Relaxed surfaces of CaMgGe (P4/nmm)

Miller indices refer to the conventional cell with roughly a = 4.3 Å, c = 7.4 Å. A slab's termination, or an adsorbate's site, needn't be the most stable one. Unless it was free, the lattice is the bulk crystal's, which may come from another functional.

A (001) slab (4 Ca, 4 Ge and 4 Mg atoms), relaxed in r2SCAN:
12
Lattice="4.4003 0 0 0 4.4003 0 0 0 27.3883" pbc="T T F"
Ca 1.1 1.1 7.587
Ge 3.3 3.3 8.314
Mg 3.3 1.1 10.049
Mg 1.1 3.3 10.049
Ge 1.1 1.1 11.747
Ca 3.3 3.3 12.567
Ca 1.1 1.1 14.822
Ge 3.3 3.3 15.642
Mg 3.3 1.1 17.34
Mg 1.1 3.3 17.34
Ge 1.1 1.1 19.074
Ca 3.3 3.3 19.801

A (001) slab (2 Ca, 2 Ge and 2 Mg atoms), relaxed in RPBE:
6
Lattice="4.4676 0 0 0 4.4676 0 0 0 20.1847" pbc="T T F"
Ca 1.117 1.117 7.586
Ge 3.351 3.351 8.293
Mg 3.351 1.117 10.092
Mg 1.117 3.351 10.092
Ge 1.117 1.117 11.891
Ca 3.351 3.351 12.599

A (001) slab with N added as an adsorbate (4 Ca, 4 Ge, 4 Mg and 1 N atoms), relaxed in RPBE with the first 8 atoms held:
13
Lattice="4.4676 4.4676 0 -4.4676 4.4676 0 0 0 20.1847" pbc="T T F"
Ca 1.117 1.117 6.336
Ca 1.117 5.584 6.336
Ge -1.117 3.351 7.043
Ge 3.351 3.351 7.043
Mg -1.117 1.117 8.842
Mg -3.351 3.351 8.842
Mg 1.117 3.351 8.842
Mg -1.117 5.584 8.842
Ge -3.351 5.347 10.661
Ge 1.117 5.793 10.736
N 1.117 3.856 10.892
Ca -0.968 3.31 11.471
Ca 3.202 3.31 11.471

A (001) slab with N added as an adsorbate (4 Ca, 4 Ge, 4 Mg and 1 N atoms), relaxed in RPBE with the first 8 atoms held:
13
Lattice="4.4676 4.4676 0 -4.4676 4.4676 0 0 0 20.1847" pbc="T T F"
Ca 1.117 1.117 6.336
Ca 1.117 5.584 6.336
Ge -1.117 3.351 7.043
Ge 3.351 3.351 7.043
Mg -1.117 1.117 8.842
Mg -3.351 3.351 8.842
Mg 1.117 3.351 8.842
Mg -1.117 5.584 8.842
Ge 1.044 1.117 10.715
Ge 1.189 5.584 10.715
N -1.117 5.584 10.917
Ca -1.117 3.415 11.485
Ca -1.117 7.754 11.485
